Relaxed structures from a DFT study of H at the Σ13 (320)[001] symmetric tilt grain boundary in fcc Cu

They can include metastable forms and reference structures, such as a clean host or a free molecule. Learned potentials proposed many of the starting structures, and made any amorphous part.

A periodic cell (Cu150H), relaxed in r2SCAN with the first 24 atoms held:
151
Lattice="5.3635 6.4461 0 -5.3635 6.4461 0 0 0 25.2424" pbc="T T T"
Cu -1.787 2.502 0
Cu 1.788 2.502 0
Cu -3.575 6.273 0
Cu 0 6.273 0
Cu 3.576 6.273 0
Cu 0 8.948 0
Cu -1.787 4.928 1.133
Cu 1.788 4.928 1.133
Cu 0 11.374 1.133
Cu 0 1.008 1.271
Cu -1.787 7.453 1.271
Cu 1.788 7.454 1.271
Cu 0 3.432 1.736
Cu -1.787 9.878 1.736
Cu 1.788 9.878 1.736
Cu 0 3.432 23.506
Cu -1.787 9.878 23.506
Cu 1.788 9.878 23.506
Cu 0 1.008 23.971
Cu -1.787 7.453 23.971
Cu 1.788 7.454 23.971
Cu -1.787 4.928 24.109
Cu 1.788 4.928 24.109
Cu 0 11.374 24.109
Cu -3.576 5.953 2.449
Cu 0 5.952 2.449
Cu 3.576 5.952 2.45
Cu -3.576 8.451 2.714
Cu 0 8.451 2.715
Cu 3.576 8.451 2.714
Cu -1.789 4.428 3.437
Cu 1.789 4.428 3.439
Cu -0.001 10.875 3.438
Cu 0 0.51 3.814
Cu -1.788 6.956 3.812
Cu 1.788 6.957 3.812
Cu 0 2.96 4.28
Cu -1.787 9.406 4.281
Cu 1.787 9.406 4.281
Cu -3.577 5.442 4.882
Cu 0.001 5.441 4.879
Cu 3.576 5.443 4.883
Cu -3.575 7.939 5.256
Cu -0.001 7.937 5.257
Cu 3.574 7.938 5.256
Cu 1.791 3.949 5.857
Cu -1.79 3.95 5.853
Cu -0.001 10.395 5.856
Cu -1.787 6.437 6.304
Cu 1.786 6.438 6.305
Cu -0.001 12.884 6.308
Cu 0 2.479 6.755
Cu -1.787 8.924 6.761
Cu 1.785 8.925 6.758
Cu -3.577 4.938 7.357
Cu 0.003 4.935 7.351
Cu 3.577 4.936 7.357
Cu -3.576 7.431 7.73
Cu -0.003 7.431 7.733
Cu 3.572 7.431 7.729
Cu -1.789 3.467 8.323
Cu 1.789 3.466 8.335
Cu -0.001 9.913 8.336
Cu -1.785 5.917 8.796
Cu 1.792 5.917 8.798
Cu -0.003 12.363 8.803
Cu -0.001 1.998 9.17
Cu -1.789 8.444 9.183
Cu 1.786 8.443 9.176
Cu -3.581 4.425 9.893
Cu -0.001 4.43 9.882
Cu 3.575 4.419 9.905
Cu -3.568 6.913 10.162
Cu 0.006 6.923 10.166
Cu 3.578 6.92 10.167
Cu -1.8 2.999 10.844
Cu 1.792 3 10.873
Cu 0.005 9.44 10.886
Cu -1.781 5.418 11.342
Cu 1.788 5.428 11.341
Cu 0.004 11.862 11.348
Cu -0.009 1.482 11.477
Cu -1.781 7.939 11.487
Cu 1.796 7.947 11.489
H 0.822 2.521 12.62
Cu -0.043 3.988 12.623
Cu -3.561 6.558 12.622
Cu 0.005 6.602 12.622
Cu 3.571 6.58 12.622
Cu -1.763 10.371 12.623
Cu 1.804 10.358 12.621
Cu -0.009 1.483 13.766
Cu -1.781 7.94 13.758
Cu 1.797 7.947 13.756
Cu -1.782 5.418 13.902
Cu 1.788 5.428 13.904
Cu 0.004 11.863 13.896
Cu -1.798 2.999 14.4
Cu 1.792 3.001 14.373
Cu 0.006 9.44 14.357
Cu -3.568 6.913 15.081
Cu 0.007 6.924 15.079
Cu 3.578 6.92 15.078
Cu 3.576 4.419 15.338
Cu -3.58 4.425 15.351
Cu -0.001 4.43 15.361
Cu 0 1.997 16.073
Cu -1.789 8.443 16.062
Cu 1.787 8.442 16.068
Cu -1.785 5.917 16.448
Cu 1.793 5.917 16.446
Cu -0.002 12.363 16.442
Cu -1.79 3.467 16.92
Cu 1.788 3.466 16.909
Cu -0.001 9.912 16.908
Cu -3.575 7.431 17.514
Cu -0.001 7.431 17.511
Cu 3.574 7.431 17.515
Cu -3.578 4.938 17.886
Cu 0.002 4.935 17.891
Cu 3.577 4.935 17.886
Cu 0.001 2.479 18.488
Cu -1.786 8.924 18.482
Cu 1.786 8.925 18.486
Cu -1.787 6.437 18.939
Cu 1.787 6.437 18.938
Cu -0.001 12.884 18.935
Cu 1.79 3.949 19.387
Cu -1.789 3.951 19.389
Cu -0.001 10.395 19.387
Cu -3.574 7.939 19.988
Cu 0 7.937 19.987
Cu 3.576 7.939 19.987
Cu -3.577 5.443 20.361
Cu 0 5.441 20.363
Cu 3.576 5.443 20.36
Cu 0 2.961 20.962
Cu -1.787 9.406 20.961
Cu 1.788 9.406 20.962
Cu 0 0.511 21.428
Cu -1.788 6.956 21.43
Cu 1.788 6.957 21.43
Cu -1.789 4.429 21.805
Cu 1.789 4.428 21.804
Cu -0.001 10.875 21.804
Cu -3.576 8.451 22.529
Cu 0 8.451 22.528
Cu 3.576 8.451 22.528
Cu -3.576 5.953 22.793
Cu 0.001 5.953 22.793
Cu 3.576 5.953 22.792

A periodic cell (Cu150H), relaxed in r2SCAN with the first 24 atoms held:
151
Lattice="5.3635 6.4461 0 -5.3635 6.4461 0 0 0 25.2424" pbc="T T T"
Cu -1.787 2.502 0
Cu 1.788 2.502 0
Cu -3.575 6.273 0
Cu 0 6.273 0
Cu 3.576 6.273 0
Cu 0 8.948 0
Cu -1.787 4.928 1.133
Cu 1.788 4.928 1.133
Cu 0 11.374 1.133
Cu 0 1.008 1.271
Cu -1.787 7.453 1.271
Cu 1.788 7.454 1.271
Cu 0 3.432 1.736
Cu -1.787 9.878 1.736
Cu 1.788 9.878 1.736
Cu 0 3.432 23.506
Cu -1.787 9.878 23.506
Cu 1.788 9.878 23.506
Cu 0 1.008 23.971
Cu -1.787 7.453 23.971
Cu 1.788 7.454 23.971
Cu -1.787 4.928 24.109
Cu 1.788 4.928 24.109
Cu 0 11.374 24.109
Cu -3.575 5.952 2.449
Cu 0.001 5.952 2.449
Cu 3.575 5.952 2.45
Cu -3.576 8.451 2.714
Cu 0 8.451 2.715
Cu 3.575 8.451 2.715
Cu -1.788 4.428 3.438
Cu 1.788 4.428 3.438
Cu 0 10.874 3.438
Cu 0 0.51 3.813
Cu -1.788 6.957 3.813
Cu 1.788 6.956 3.815
Cu 0 2.959 4.281
Cu -1.788 9.406 4.282
Cu 1.788 9.405 4.28
Cu -3.575 5.443 4.881
Cu 0.001 5.442 4.881
Cu 3.576 5.442 4.881
Cu -3.576 7.938 5.257
Cu -0.001 7.937 5.258
Cu 3.576 7.937 5.258
Cu -1.789 3.949 5.854
Cu 1.788 3.949 5.856
Cu 0.002 10.394 5.854
Cu -1.788 6.437 6.306
Cu 1.788 6.436 6.31
Cu 0 12.884 6.306
Cu -0.001 2.478 6.759
Cu -1.787 8.924 6.76
Cu 1.788 8.921 6.758
Cu -3.575 4.936 7.354
Cu -0.003 4.936 7.352
Cu 3.579 4.936 7.352
Cu -3.577 7.432 7.732
Cu -0.001 7.43 7.735
Cu 3.575 7.431 7.735
Cu -1.792 3.464 8.33
Cu 1.788 3.467 8.331
Cu 0.005 9.911 8.33
Cu -1.792 5.918 8.799
Cu 1.788 5.912 8.802
Cu 0.004 12.364 8.799
Cu -0.003 1.997 9.181
Cu -1.786 8.444 9.181
Cu 1.788 8.445 9.181
Cu -3.576 4.422 9.9
Cu -0.012 4.424 9.88
Cu 3.588 4.423 9.881
Cu -3.576 6.918 10.17
Cu 0.001 6.914 10.169
Cu 3.574 6.914 10.168
Cu -1.787 2.993 10.882
Cu 1.788 2.989 10.852
Cu -0.001 9.439 10.883
Cu -1.787 5.417 11.349
Cu 1.788 5.427 11.336
Cu -0.001 11.863 11.349
Cu 0 1.492 11.486
Cu -1.788 7.938 11.486
Cu 1.788 7.942 11.488
Cu -0.054 3.915 12.622
H 1.788 4.092 12.616
Cu -3.575 6.6 12.622
Cu -0.008 6.624 12.623
Cu 3.584 6.623 12.623
Cu -1.734 10.361 12.623
Cu 1.788 10.364 12.622
Cu 0.001 1.492 13.76
Cu -1.788 7.938 13.76
Cu 1.789 7.941 13.757
Cu -1.787 5.417 13.895
Cu 1.788 5.426 13.908
Cu -0.001 11.863 13.895
Cu -1.786 2.992 14.362
Cu 1.788 2.988 14.394
Cu 0.001 9.438 14.362
Cu -3.575 6.917 15.075
Cu 0.002 6.913 15.076
Cu 3.575 6.912 15.076
Cu -3.575 4.421 15.344
Cu -0.012 4.423 15.363
Cu 3.588 4.422 15.363
Cu -0.002 1.996 16.064
Cu -1.785 8.442 16.064
Cu 1.788 8.443 16.063
Cu -1.791 5.917 16.445
Cu 1.789 5.911 16.442
Cu 0.005 12.363 16.445
Cu -1.792 3.464 16.914
Cu 1.788 3.466 16.913
Cu 0.005 9.91 16.914
Cu -3.575 7.432 17.512
Cu 0.001 7.43 17.509
Cu 3.576 7.429 17.509
Cu -3.576 4.935 17.889
Cu -0.003 4.935 17.891
Cu 3.579 4.935 17.891
Cu 0 2.477 18.485
Cu -1.786 8.924 18.484
Cu 1.788 8.921 18.485
Cu -1.788 6.437 18.937
Cu 1.788 6.435 18.934
Cu 0 12.883 18.938
Cu -1.789 3.948 19.389
Cu 1.788 3.949 19.387
Cu 0.002 10.394 19.389
Cu -3.575 7.938 19.987
Cu 0 7.937 19.986
Cu 3.577 7.937 19.986
Cu -3.575 5.443 20.362
Cu 0 5.442 20.362
Cu 3.576 5.442 20.362
Cu 0 2.959 20.961
Cu -1.787 9.406 20.961
Cu 1.788 9.405 20.963
Cu 0 0.51 21.43
Cu -1.787 6.956 21.43
Cu 1.788 6.955 21.427
Cu -1.788 4.428 21.805
Cu 1.788 4.428 21.804
Cu 0.001 10.874 21.804
Cu -3.575 8.451 22.528
Cu 0.001 8.451 22.528
Cu 3.576 8.45 22.528
Cu -3.576 5.953 22.793
Cu 0.001 5.953 22.793
Cu 3.576 5.952 22.793

A periodic cell (Cu150H), relaxed in r2SCAN with the first 24 atoms held:
151
Lattice="5.3635 6.4461 0 -5.3635 6.4461 0 0 0 25.2424" pbc="T T T"
Cu -1.787 2.502 0
Cu 1.788 2.502 0
Cu -3.575 6.273 0
Cu 0 6.273 0
Cu 3.576 6.273 0
Cu 0 8.948 0
Cu -1.787 4.928 1.133
Cu 1.788 4.928 1.133
Cu 0 11.374 1.133
Cu 0 1.008 1.271
Cu -1.787 7.453 1.271
Cu 1.788 7.454 1.271
Cu 0 3.432 1.736
Cu -1.787 9.878 1.736
Cu 1.788 9.878 1.736
Cu 0 3.432 23.506
Cu -1.787 9.878 23.506
Cu 1.788 9.878 23.506
Cu 0 1.008 23.971
Cu -1.787 7.453 23.971
Cu 1.788 7.454 23.971
Cu -1.787 4.928 24.109
Cu 1.788 4.928 24.109
Cu 0 11.374 24.109
Cu -3.575 5.95 2.449
Cu 0 5.951 2.45
Cu 3.576 5.95 2.45
Cu -3.575 8.449 2.714
Cu 0 8.449 2.714
Cu 3.576 8.448 2.713
Cu -1.788 4.426 3.438
Cu 1.786 4.425 3.436
Cu 0.001 10.871 3.436
Cu 0 0.506 3.812
Cu -1.788 6.953 3.814
Cu 1.787 6.952 3.812
Cu -0.002 2.955 4.279
Cu -1.788 9.402 4.278
Cu 1.789 9.401 4.279
Cu -3.574 5.437 4.881
Cu 0 5.437 4.881
Cu 3.577 5.435 4.879
Cu -3.578 7.932 5.255
Cu 0.001 7.932 5.256
Cu 3.575 7.931 5.255
Cu -1.788 3.942 5.856
Cu 1.784 3.942 5.85
Cu 0.004 10.388 5.85
Cu -1.788 6.43 6.308
Cu 1.79 6.428 6.305
Cu -0.003 12.875 6.305
Cu -0.003 2.469 6.757
Cu -1.788 8.915 6.75
Cu 1.79 8.916 6.757
Cu 3.576 4.924 7.346
Cu -3.572 4.927 7.355
Cu -0.003 4.927 7.356
Cu -3.583 7.417 7.729
Cu 0.005 7.417 7.729
Cu 3.575 7.425 7.734
Cu -1.788 3.457 8.337
Cu 1.785 3.455 8.321
Cu 0.003 9.901 8.321
Cu -1.788 5.9 8.81
Cu 1.792 5.904 8.798
Cu -0.005 12.35 8.798
Cu -1.788 8.41 9.149
Cu 0.003 1.991 9.18
Cu 1.784 8.436 9.18
Cu -3.582 4.411 9.902
Cu 0.006 4.411 9.902
Cu 3.576 4.445 9.862
Cu -3.588 6.904 10.162
Cu 0.012 6.903 10.162
Cu 3.575 6.924 10.173
Cu -1.788 2.992 10.887
Cu 1.775 2.993 10.88
Cu 0.012 9.438 10.879
H -1.784 9.608 11.208
Cu -1.788 5.403 11.354
Cu 1.782 5.434 11.353
Cu 0.006 11.88 11.353
Cu 0.002 1.502 11.491
Cu -1.789 7.878 11.482
Cu 1.785 7.948 11.492
Cu 0.009 3.926 12.629
Cu -3.576 6.599 12.628
Cu 0.001 6.599 12.628
Cu 3.576 6.619 12.628
Cu 1.779 10.371 12.629
Cu -1.789 10.427 12.744
Cu 0.007 1.511 13.759
Cu -1.788 7.943 13.768
Cu 1.781 7.957 13.76
Cu -1.788 5.422 13.896
Cu 1.782 5.434 13.906
Cu 0.006 11.88 13.906
Cu -1.787 3.001 14.358
Cu 1.788 3.003 14.385
Cu 0.001 9.449 14.385
Cu -3.576 6.925 15.082
Cu 0.001 6.926 15.081
Cu 3.576 6.935 15.08
Cu -3.571 4.43 15.348
Cu -0.005 4.43 15.348
Cu 3.576 4.438 15.355
Cu 0 2.005 16.067
Cu -1.787 8.454 16.07
Cu 1.788 8.451 16.068
Cu -1.788 5.926 16.445
Cu 1.788 5.926 16.449
Cu 0.001 12.372 16.449
Cu -1.788 3.473 16.911
Cu 1.785 3.475 16.917
Cu 0.002 9.921 16.917
Cu -3.575 7.439 17.514
Cu 0 7.439 17.513
Cu 3.576 7.436 17.513
Cu -3.574 4.942 17.889
Cu -0.002 4.942 17.888
Cu 3.575 4.941 17.889
Cu 0 2.483 18.486
Cu -1.788 8.931 18.488
Cu 1.789 8.929 18.486
Cu -1.788 6.443 18.938
Cu 1.787 6.442 18.939
Cu 0.001 12.888 18.939
Cu -1.788 3.954 19.388
Cu 1.786 3.954 19.39
Cu 0.001 10.4 19.39
Cu -3.575 7.942 19.988
Cu 0.001 7.942 19.988
Cu 3.577 7.941 19.988
Cu -3.575 5.446 20.362
Cu -0.001 5.446 20.362
Cu 3.576 5.446 20.361
Cu 0 2.962 20.963
Cu -1.788 9.409 20.963
Cu 1.789 9.409 20.963
Cu 0 0.513 21.431
Cu -1.788 6.959 21.431
Cu 1.788 6.959 21.431
Cu -1.788 4.43 21.805
Cu 1.788 4.431 21.805
Cu 0.001 10.877 21.805
Cu -3.575 8.453 22.529
Cu 0 8.452 22.529
Cu 3.576 8.452 22.528
Cu -3.576 5.954 22.794
Cu 0 5.954 22.793
Cu 3.576 5.953 22.793

A periodic cell (Cu150H), relaxed in r2SCAN with the first 24 atoms held:
151
Lattice="5.3635 6.4461 0 -5.3635 6.4461 0 0 0 25.2424" pbc="T T T"
Cu -1.787 2.502 0
Cu 1.788 2.502 0
Cu -3.575 6.273 0
Cu 0 6.273 0
Cu 3.576 6.273 0
Cu 0 8.948 0
Cu -1.787 4.928 1.133
Cu 1.788 4.928 1.133
Cu 0 11.374 1.133
Cu 0 1.008 1.271
Cu -1.787 7.453 1.271
Cu 1.788 7.454 1.271
Cu 0 3.432 1.736
Cu -1.787 9.878 1.736
Cu 1.788 9.878 1.736
Cu 0 3.432 23.506
Cu -1.787 9.878 23.506
Cu 1.788 9.878 23.506
Cu 0 1.008 23.971
Cu -1.787 7.453 23.971
Cu 1.788 7.454 23.971
Cu -1.787 4.928 24.109
Cu 1.788 4.928 24.109
Cu 0 11.374 24.109
Cu -3.574 5.951 2.448
Cu 0.001 5.951 2.448
Cu 3.576 5.95 2.45
Cu -3.575 8.448 2.713
Cu 0.001 8.449 2.714
Cu 3.576 8.449 2.713
Cu -1.786 4.425 3.436
Cu 1.788 4.425 3.436
Cu 0.003 10.871 3.435
Cu 0.002 0.506 3.809
Cu -1.785 6.953 3.811
Cu 1.79 6.953 3.812
Cu 0.001 2.954 4.278
Cu -1.787 9.402 4.277
Cu 1.791 9.401 4.278
Cu -3.571 5.438 4.878
Cu 0.003 5.437 4.878
Cu 3.577 5.434 4.879
Cu -3.575 7.932 5.253
Cu 0.002 7.933 5.256
Cu 3.58 7.931 5.253
Cu 0.005 10.388 5.846
Cu -1.781 3.942 5.851
Cu 1.787 3.941 5.852
Cu -1.784 6.431 6.304
Cu 1.79 6.428 6.302
Cu 0.002 12.874 6.299
Cu 0.004 2.467 6.757
Cu -1.786 8.915 6.752
Cu 1.795 8.914 6.753
Cu -3.565 4.925 7.346
Cu 3.578 4.925 7.348
Cu 0.003 4.928 7.351
Cu -3.575 7.419 7.726
Cu 0.007 7.419 7.73
Cu 3.576 7.418 7.728
Cu -1.778 3.452 8.325
Cu 1.788 3.454 8.328
Cu 0.008 9.9 8.308
Cu -1.781 5.906 8.796
Cu 1.791 5.904 8.803
Cu 0.011 12.357 8.784
Cu 0.001 1.987 9.178
Cu -1.791 8.421 9.166
Cu 1.795 8.434 9.175
Cu -3.551 4.419 9.876
Cu -0.002 4.416 9.895
Cu 3.563 4.419 9.851
Cu -3.574 6.911 10.168
Cu 0 6.911 10.167
Cu 3.584 6.916 10.161
Cu 0.053 9.386 10.833
Cu -1.784 2.988 10.88
Cu 1.769 2.983 10.867
Cu -1.783 5.41 11.354
Cu 1.767 5.413 11.356
H -0.998 10.564 11.366
Cu 0.046 11.884 11.351
Cu -0.003 1.487 11.493
Cu -1.796 7.93 11.486
Cu 1.809 7.919 11.487
Cu 0.005 3.918 12.625
Cu -3.569 6.595 12.633
Cu -0.007 6.623 12.625
Cu 3.571 6.604 12.634
Cu 1.833 10.36 12.643
Cu -1.899 10.353 12.773
Cu -0.002 1.488 13.761
Cu -1.801 7.949 13.765
Cu 1.782 7.965 13.757
Cu -1.777 5.423 13.903
Cu 1.76 5.437 13.913
Cu 0.003 11.87 13.919
Cu -1.776 2.995 14.374
Cu 1.762 2.995 14.399
Cu -0.005 9.444 14.393
Cu -3.578 6.918 15.087
Cu -0.004 6.929 15.082
Cu 3.566 6.922 15.082
Cu -3.57 4.422 15.347
Cu -0.01 4.431 15.368
Cu 3.563 4.429 15.36
Cu -0.004 1.997 16.07
Cu -1.794 8.448 16.075
Cu 1.787 8.446 16.07
Cu -1.79 5.922 16.449
Cu 1.779 5.921 16.456
Cu -0.005 12.364 16.451
Cu -1.791 3.468 16.919
Cu 1.779 3.469 16.927
Cu -0.002 9.916 16.918
Cu -3.58 7.433 17.517
Cu -0.004 7.436 17.516
Cu 3.573 7.432 17.515
Cu -3.578 4.938 17.889
Cu -0.007 4.939 17.898
Cu 3.571 4.937 17.892
Cu -0.005 2.478 18.49
Cu -1.791 8.927 18.491
Cu 1.785 8.925 18.488
Cu -1.791 6.44 18.941
Cu 1.785 6.439 18.943
Cu -0.003 12.884 18.941
Cu -1.792 3.95 19.392
Cu 1.783 3.951 19.394
Cu -0.001 10.396 19.391
Cu -3.577 7.94 19.99
Cu -0.002 7.939 19.99
Cu 3.574 7.938 19.989
Cu -3.578 5.443 20.363
Cu -0.003 5.444 20.366
Cu 3.574 5.443 20.363
Cu -0.002 2.96 20.965
Cu -1.789 9.408 20.965
Cu 1.786 9.406 20.964
Cu -0.001 0.511 21.432
Cu -1.79 6.957 21.432
Cu 1.786 6.957 21.433
Cu -1.79 4.429 21.806
Cu 1.786 4.429 21.807
Cu -0.001 10.875 21.806
Cu -3.576 8.452 22.53
Cu 0 8.451 22.53
Cu 3.575 8.451 22.53
Cu -3.577 5.953 22.794
Cu -0.001 5.953 22.795
Cu 3.575 5.953 22.794

A periodic cell (Cu150H), relaxed in r2SCAN with the first 24 atoms held:
151
Lattice="5.3635 6.4461 0 -5.3635 6.4461 0 0 0 25.2424" pbc="T T T"
Cu -1.787 2.502 0
Cu 1.788 2.502 0
Cu -3.575 6.273 0
Cu 0 6.273 0
Cu 3.576 6.273 0
Cu 0 8.948 0
Cu -1.787 4.928 1.133
Cu 1.788 4.928 1.133
Cu 0 11.374 1.133
Cu 0 1.008 1.271
Cu -1.787 7.453 1.271
Cu 1.788 7.454 1.271
Cu 0 3.432 1.736
Cu -1.787 9.878 1.736
Cu 1.788 9.878 1.736
Cu 0 3.432 23.506
Cu -1.787 9.878 23.506
Cu 1.788 9.878 23.506
Cu 0 1.008 23.971
Cu -1.787 7.453 23.971
Cu 1.788 7.454 23.971
Cu -1.787 4.928 24.109
Cu 1.788 4.928 24.109
Cu 0 11.374 24.109
Cu -3.576 5.953 2.45
Cu 0 5.952 2.449
Cu 3.576 5.952 2.449
Cu -3.576 8.451 2.715
Cu 0 8.451 2.714
Cu 3.575 8.451 2.715
Cu -1.789 4.429 3.438
Cu 1.788 4.428 3.437
Cu 0.002 10.875 3.438
Cu 0 0.511 3.813
Cu -1.787 6.957 3.813
Cu 1.788 6.956 3.811
Cu -0.001 2.961 4.279
Cu -1.787 9.408 4.279
Cu 1.788 9.407 4.28
Cu -3.575 5.444 4.883
Cu 0 5.442 4.88
Cu 3.578 5.442 4.879
Cu -3.575 7.939 5.257
Cu 0.002 7.938 5.255
Cu 3.574 7.939 5.255
Cu 1.789 3.95 5.853
Cu -1.79 3.951 5.855
Cu 0.003 10.398 5.856
Cu -1.787 6.439 6.306
Cu 1.788 6.435 6.303
Cu 0 12.885 6.306
Cu -0.004 2.478 6.752
Cu -1.784 8.925 6.752
Cu 1.788 8.924 6.758
Cu -3.575 4.942 7.359
Cu -0.001 4.937 7.353
Cu 3.578 4.937 7.353
Cu -3.576 7.434 7.734
Cu 0.004 7.429 7.73
Cu 3.571 7.429 7.73
Cu -1.795 3.47 8.33
Cu 1.788 3.466 8.32
Cu 0.009 9.917 8.329
Cu -1.785 5.917 8.805
Cu 1.788 5.919 8.802
Cu -0.002 12.364 8.805
Cu -0.014 2.003 9.165
Cu -1.772 8.449 9.165
Cu 1.788 8.446 9.18
Cu -3.576 4.417 9.917
Cu -0.002 4.428 9.887
Cu 3.578 4.427 9.887
Cu -3.575 6.9 10.151
Cu -0.001 6.924 10.171
Cu 3.577 6.925 10.17
Cu 1.788 3.049 10.843
Cu -1.779 2.989 10.88
Cu -0.009 9.435 10.88
Cu 1.788 5.434 11.35
Cu -1.763 5.398 11.355
Cu -0.024 11.844 11.355
Cu -0.006 1.499 11.492
Cu -1.782 7.945 11.492
Cu 1.788 7.954 11.49
H -3.577 7.943 11.614
Cu 0.004 3.926 12.64
Cu 0 6.61 12.626
Cu 3.577 6.61 12.625
Cu -1.792 10.373 12.64
Cu 1.788 10.354 12.623
Cu -3.576 6.512 12.653
Cu -0.003 1.484 13.775
Cu -1.784 7.929 13.775
Cu 1.789 7.942 13.761
Cu -1.771 5.408 13.905
Cu 1.788 5.413 13.894
Cu -0.017 11.855 13.906
Cu -1.783 2.986 14.366
Cu 1.789 2.988 14.395
Cu -0.004 9.432 14.365
Cu -3.575 6.911 15.091
Cu 0.008 6.911 15.084
Cu 3.569 6.911 15.084
Cu -3.576 4.416 15.338
Cu 0.004 4.416 15.35
Cu 3.573 4.416 15.351
Cu 0 1.991 16.075
Cu -1.787 8.437 16.075
Cu 1.789 8.44 16.067
Cu -1.784 5.911 16.448
Cu -0.003 12.356 16.448
Cu 1.788 5.908 16.451
Cu -1.788 3.463 16.909
Cu 1.788 3.461 16.922
Cu 0.001 9.909 16.91
Cu -3.575 7.425 17.518
Cu 0.003 7.427 17.515
Cu 3.574 7.427 17.515
Cu -3.576 4.932 17.884
Cu -0.001 4.93 17.892
Cu 3.576 4.93 17.892
Cu -0.001 2.474 18.489
Cu -1.786 8.92 18.489
Cu 1.788 8.921 18.486
Cu -1.786 6.433 18.939
Cu 1.788 6.432 18.94
Cu -0.001 12.879 18.939
Cu -1.79 3.945 19.387
Cu 1.788 3.944 19.393
Cu 0.002 10.391 19.388
Cu -3.575 7.935 19.989
Cu 0.002 7.934 19.988
Cu 3.576 7.934 19.988
Cu -3.576 5.439 20.36
Cu 0 5.439 20.363
Cu 3.576 5.438 20.363
Cu -0.001 2.957 20.964
Cu -1.786 9.403 20.964
Cu 1.788 9.403 20.963
Cu 0 0.508 21.43
Cu -1.788 6.954 21.43
Cu 1.788 6.954 21.431
Cu -1.789 4.427 21.805
Cu 1.788 4.427 21.806
Cu 0.001 10.873 21.805
Cu 0.001 8.449 22.529
Cu 3.576 8.45 22.529
Cu -3.575 8.45 22.529
Cu -3.576 5.952 22.792
Cu 0 5.952 22.793
Cu 3.576 5.952 22.793

A periodic cell (Cu150H), relaxed in r2SCAN with the first 24 atoms held:
151
Lattice="5.3635 6.4461 0 -5.3635 6.4461 0 0 0 25.2424" pbc="T T T"
Cu -1.787 2.502 0
Cu 1.788 2.502 0
Cu -3.575 6.273 0
Cu 0 6.273 0
Cu 3.576 6.273 0
Cu 0 8.948 0
Cu -1.787 4.928 1.133
Cu 1.788 4.928 1.133
Cu 0 11.374 1.133
Cu 0 1.008 1.271
Cu -1.787 7.453 1.271
Cu 1.788 7.454 1.271
Cu 0 3.432 1.736
Cu -1.787 9.878 1.736
Cu 1.788 9.878 1.736
Cu 0 3.432 23.506
Cu -1.787 9.878 23.506
Cu 1.788 9.878 23.506
Cu 0 1.008 23.971
Cu -1.787 7.453 23.971
Cu 1.788 7.454 23.971
Cu -1.787 4.928 24.109
Cu 1.788 4.928 24.109
Cu 0 11.374 24.109
Cu -3.575 5.952 2.449
Cu 0 5.952 2.449
Cu 3.575 5.951 2.45
Cu -3.575 8.45 2.714
Cu 3.576 8.449 2.715
Cu 0 8.45 2.715
Cu -1.787 4.425 3.437
Cu 1.788 4.426 3.437
Cu 0.001 10.873 3.437
Cu 0 0.508 3.811
Cu -1.788 6.955 3.813
Cu 1.788 6.955 3.811
Cu 0 2.957 4.28
Cu -1.788 9.405 4.28
Cu 1.787 9.403 4.281
Cu -3.572 5.439 4.879
Cu -0.002 5.439 4.879
Cu 3.577 5.439 4.881
Cu -3.576 7.935 5.256
Cu 0 7.935 5.256
Cu 3.576 7.934 5.256
Cu -1.787 3.942 5.854
Cu 1.786 3.945 5.854
Cu 0.002 10.392 5.854
Cu -1.788 6.433 6.306
Cu 1.785 6.432 6.301
Cu 0.003 12.879 6.301
Cu 0 2.473 6.76
Cu -1.788 8.921 6.756
Cu 1.788 8.919 6.76
Cu -3.57 4.93 7.352
Cu -0.005 4.929 7.352
Cu 3.576 4.932 7.351
Cu -3.573 7.426 7.731
Cu -0.004 7.426 7.731
Cu 3.575 7.424 7.726
Cu -1.787 3.461 8.339
Cu 1.786 3.462 8.33
Cu 0.003 9.908 8.331
Cu -1.788 5.912 8.803
Cu 1.78 5.915 8.789
Cu 0.009 12.361 8.788
Cu 0.001 1.989 9.178
Cu -1.788 8.436 9.178
Cu 1.786 8.435 9.178
Cu -3.574 4.415 9.9
Cu -0.002 4.416 9.899
Cu 3.576 4.412 9.859
Cu -3.577 6.911 10.17
Cu 0.001 6.911 10.17
Cu 3.576 6.946 10.153
Cu -1.788 2.993 10.89
Cu 1.785 2.981 10.861
Cu 0.002 9.427 10.862
Cu -1.788 5.414 11.354
Cu 1.756 5.419 11.353
Cu 0.031 11.864 11.353
Cu 0.008 1.509 11.495
H 3.576 5.251 11.463
Cu -1.788 7.94 11.488
Cu 1.78 7.955 11.494
Cu 0.007 3.924 12.627
Cu -3.572 6.602 12.628
Cu -0.003 6.604 12.628
Cu 3.576 6.635 12.648
Cu 1.78 10.371 12.627
Cu -1.79 10.322 12.675
Cu 0.006 1.5 13.763
Cu 1.782 7.947 13.763
Cu -1.788 7.951 13.758
Cu -1.788 5.422 13.9
Cu 1.773 5.428 13.919
Cu 0.014 11.874 13.919
Cu -1.787 2.996 14.355
Cu 1.787 3 14.371
Cu 0.002 9.446 14.37
Cu -3.569 6.924 15.083
Cu -0.006 6.924 15.083
Cu 3.576 6.926 15.086
Cu -3.569 4.421 15.35
Cu 3.576 4.43 15.347
Cu -0.007 4.422 15.35
Cu 0.003 2 16.07
Cu -1.788 8.449 16.07
Cu 1.786 8.447 16.069
Cu -1.787 5.919 16.447
Cu 1.784 5.921 16.449
Cu 0.004 12.367 16.449
Cu -1.788 3.466 16.911
Cu 1.787 3.471 16.913
Cu 0 9.917 16.913
Cu -3.574 7.434 17.515
Cu -0.001 7.434 17.515
Cu 3.576 7.434 17.514
Cu -3.574 4.937 17.889
Cu -0.002 4.937 17.89
Cu 3.575 4.939 17.887
Cu 0.001 2.48 18.488
Cu -1.788 8.927 18.487
Cu 1.788 8.926 18.487
Cu -1.788 6.439 18.94
Cu 1.787 6.439 18.94
Cu 0.001 12.885 18.939
Cu -1.788 3.949 19.389
Cu 1.788 3.951 19.388
Cu 0 10.397 19.388
Cu -3.574 7.94 19.989
Cu 0 7.94 19.988
Cu 3.577 7.939 19.988
Cu -3.575 5.443 20.362
Cu 0 5.443 20.362
Cu 3.576 5.443 20.361
Cu 0 2.961 20.964
Cu -1.787 9.408 20.963
Cu 1.788 9.407 20.963
Cu 0.001 0.511 21.43
Cu -1.788 6.957 21.431
Cu 1.788 6.957 21.431
Cu -1.788 4.429 21.805
Cu 1.788 4.429 21.805
Cu 0 10.875 21.805
Cu -3.575 8.451 22.529
Cu 0 8.451 22.529
Cu 3.576 8.451 22.529
Cu -3.576 5.953 22.793
Cu 0 5.953 22.793
Cu 3.576 5.953 22.793
